Relaxed surfaces of Zr4BN2 (C2/m)

Miller indices refer to the conventional cell with roughly a = 10.9 Å, b = 3.3 Å, c = 5.7 Å, beta = 101.1°. A slab's termination, or an adsorbate's site, needn't be the most stable one. Unless it was free, the lattice is the bulk crystal's, which may come from another functional.

A (001) slab (3 B, 6 N and 12 Zr atoms), relaxed in r2SCAN:
21
Lattice="3.3356 0 0 1.6678 5.5582 0 0 0 30.3404" pbc="T T F"
Zr 3.336 2.081 7.627
N 1.668 3.351 8.215
Zr 3.336 4.938 8.916
B 3.336 0.936 9.546
Zr 1.668 2.462 10.306
N 3.336 4.021 10.959
Zr 1.668 5.359 11.655
Zr 3.336 3.092 13.101
N 1.668 4.45 13.779
Zr 1.668 0.412 14.512
B 3.336 1.956 15.17
Zr 1.668 3.499 15.828
N 3.336 5.019 16.561
Zr 3.336 0.819 17.239
Zr 3.336 4.111 18.685
N 1.668 5.449 19.381
Zr 1.668 1.449 20.034
B 3.336 2.975 20.794
Zr 1.668 4.532 21.425
N 1.668 0.56 22.125
Zr 3.336 1.83 22.713

A (31-1) slab (5 B, 10 N and 20 Zr atoms), relaxed in r2SCAN:
35
Lattice="6.5825 0 0 3.2214 6.6806 0 0 0 24.59" pbc="T T F"
B 9.793 6.671 7.467
N 6.509 3.3 7.574
N 3.211 3.376 7.59
Zr 1.511 1.79 7.656
Zr 4.912 1.759 7.658
Zr 4.803 4.942 7.744
Zr 8.194 4.891 7.733
B 4.881 1.65 9.925
Zr 6.49 3.393 9.924
N 4.822 4.977 9.938
N 8.14 5.016 9.927
Zr 9.747 6.628 9.942
Zr 3.226 3.356 9.965
Zr 6.523 6.568 10.006
Zr 4.814 5.045 12.195
Zr 4.826 1.562 12.307
B 3.202 3.295 12.295
Zr 8.16 5.029 12.283
N 9.754 6.602 12.295
N 6.454 6.67 12.295
Zr 1.589 1.546 12.395
Zr 6.463 0.023 14.584
Zr 3.178 3.235 14.625
Zr 6.461 6.644 14.648
N 1.582 1.614 14.652
N 4.846 1.575 14.663
Zr 6.497 3.198 14.666
B 8.105 4.941 14.665
Zr 1.601 1.649 16.846
Zr 4.792 1.7 16.857
Zr 4.893 4.801 16.934
Zr 8.074 4.832 16.932
N 3.193 3.215 17
N 6.477 3.291 17.016
B 6.415 6.6 17.123

A (101) slab (5 B, 10 N and 20 Zr atoms), relaxed in r2SCAN:
35
Lattice="3.3356 0 0 0 13.3235 0 0 0 24.4434" pbc="T T F"
B 1.668 8.284 7.504
N 1.668 11.706 7.501
Zr 0 3.4 7.638
N 1.668 4.828 7.572
Zr 0 6.577 7.683
Zr 0 9.985 7.657
Zr 0 13.089 7.722
B 0 3.222 9.891
Zr 1.668 4.906 9.898
N 0 6.59 9.851
Zr 1.668 8.135 9.918
Zr 1.668 11.64 9.875
N 0 13.193 9.909
Zr 1.668 1.556 9.983
N 1.668 1.549 12.228
Zr 0 6.634 12.17
N 1.668 8.149 12.216
B 1.668 11.511 12.222
Zr 0 13.195 12.173
Zr 0 3.064 12.274
Zr 0 9.827 12.27
Zr 1.668 1.563 14.526
Zr 1.668 4.792 14.545
Zr 1.668 8.143 14.461
N 0 9.829 14.534
N 0 3.108 14.592
B 0 6.476 14.552
Zr 1.668 11.382 14.568
Zr 0 9.933 16.721
Zr 0 3.121 16.76
Zr 0 6.298 16.806
Zr 0 13.037 16.786
B 1.668 1.415 16.939
N 1.668 4.871 16.871
N 1.668 11.316 16.942

A (20-1) slab (4 B, 8 N and 16 Zr atoms), relaxed in r2SCAN:
28
Lattice="3.3356 0 0 1.6678 7.2268 0 0 0 31.1098" pbc="T T F"
Zr 3.336 6.637 7.643
N 3.336 4.627 8.311
Zr 3.336 2.444 8.676
B 3.336 0.025 9.031
Zr 1.668 4.939 9.657
N 1.668 2.693 10.113
Zr 1.668 0.521 10.72
Zr 3.336 3.03 11.833
N 3.336 0.866 12.367
Zr 1.668 5.859 12.956
B 1.668 3.527 13.406
Zr 1.668 1.185 13.844
N 3.336 6.182 14.456
Zr 3.336 4.005 15.015
Zr 1.668 6.563 16.095
N 1.668 4.386 16.654
Zr 1.668 2.157 17.266
B 3.336 7.042 17.704
Zr 3.336 4.71 18.154
N 3.336 2.475 18.743
Zr 3.336 0.312 19.277
Zr 1.668 2.821 20.389
N 1.668 0.649 20.997
Zr 3.336 5.63 21.453
B 3.336 3.317 22.079
Zr 3.336 0.897 22.433
N 1.668 5.941 22.799
Zr 1.668 3.931 23.466
